Relaxed crystal structures

BaLa2ZnTe5 (I4/mcm), relaxed in r2SCAN:
{"group": "I4/mcm", "cell": {"a": 8.86, "c": 15.416}, "sites": [["Ba", "4a", 0, 0, 0.25], ["La", "8h", 0.1559, 0.6559, 0], ["Zn", "4b", 0, 0.5, 0.25], ["Te", "4c", 0, 0, 0], ["Te", "16l", 0.1532, 0.6532, 0.3631]]}

PbLa2ZnS5 (I4/mcm), relaxed in r2SCAN:
{"group": "I4/mcm", "cell": {"a": 7.945, "c": 13.455}, "sites": [["Pb", "4a", 0, 0, 0.25], ["La", "8h", 0.1619, 0.6619, 0], ["Zn", "4b", 0, 0.5, 0.25], ["S", "4c", 0, 0, 0], ["S", "16l", 0.1534, 0.6534, 0.3606]]}

BaLa2ZnTe4S (I4/mcm), relaxed in r2SCAN:
{"group": "I4/mcm", "cell": {"a": 8.487, "c": 15.861}, "sites": [["Ba", "4a", 0, 0, 0.25], ["La", "8h", 0.1631, 0.6631, 0], ["Zn", "4b", 0, 0.5, 0.25], ["S", "4c", 0, 0, 0], ["Te", "16l", 0.1563, 0.6563, 0.3615]]}

BaLa2ZnTeS4 (I4/mcm), relaxed in r2SCAN:
{"group": "I4/mcm", "cell": {"a": 8.338, "c": 13.671}, "sites": [["Ba", "4a", 0, 0, 0.25], ["La", "8h", 0.1555, 0.6555, 0], ["Zn", "4b", 0, 0.5, 0.25], ["Te", "4c", 0, 0, 0], ["S", "16l", 0.1454, 0.6454, 0.3656]]}

BaAc2ZnTe5 (I4/mcm), relaxed in r2SCAN:
{"group": "I4/mcm", "cell": {"a": 9.076, "c": 15.528}, "sites": [["Ba", "4a", 0, 0, 0.25], ["Ac", "8h", 0.1568, 0.6568, 0], ["Zn", "4b", 0, 0.5, 0.25], ["Te", "4c", 0, 0, 0], ["Te", "16l", 0.1527, 0.6527, 0.3599]]}

CsLa2ZnTe4I (I4/mcm), relaxed in r2SCAN:
{"group": "I4/mcm", "cell": {"a": 9.141, "c": 15.455}, "sites": [["Cs", "4a", 0, 0, 0.25], ["La", "8h", 0.1518, 0.6518, 0], ["Zn", "4b", 0, 0.5, 0.25], ["I", "4c", 0, 0, 0], ["Te", "16l", 0.1455, 0.6455, 0.3714]]}

RaLa2ZnTe5 (I4/mcm), relaxed in r2SCAN:
{"group": "I4/mcm", "cell": {"a": 8.908, "c": 15.5}, "sites": [["Ra", "4a", 0, 0, 0.25], ["La", "8h", 0.1566, 0.6566, 0], ["Zn", "4b", 0, 0.5, 0.25], ["Te", "4c", 0, 0, 0], ["Te", "16l", 0.1512, 0.6512, 0.3644]]}

BaY2ZnTe5 (I4/mcm), relaxed in r2SCAN:
{"group": "I4/mcm", "cell": {"a": 8.632, "c": 15.175}, "sites": [["Ba", "4a", 0, 0, 0.25], ["Y", "8h", 0.1517, 0.6517, 0], ["Zn", "4b", 0, 0.5, 0.25], ["Te", "4c", 0, 0, 0], ["Te", "16l", 0.1521, 0.6521, 0.369]]}

CsZnTh2SbTe4 (I4/mcm), relaxed in r2SCAN:
{"group": "I4/mcm", "cell": {"a": 8.759, "c": 15.883}, "sites": [["Cs", "4a", 0, 0, 0.25], ["Th", "8h", 0.1592, 0.6592, 0], ["Zn", "4b", 0, 0.5, 0.25], ["Sb", "4c", 0, 0, 0], ["Te", "16l", 0.1442, 0.6442, 0.3724]]}

BaLa2ZnTe5 (I4/mcm), relaxed in r2SCANh:
{"group": "I4/mcm", "cell": {"a": 8.853, "c": 15.396}, "sites": [["Ba", "4a", 0, 0, 0.25], ["La", "8h", 0.1559, 0.6559, 0], ["Zn", "4b", 0, 0.5, 0.25], ["Te", "4c", 0, 0, 0], ["Te", "16l", 0.1532, 0.6532, 0.3631]]}
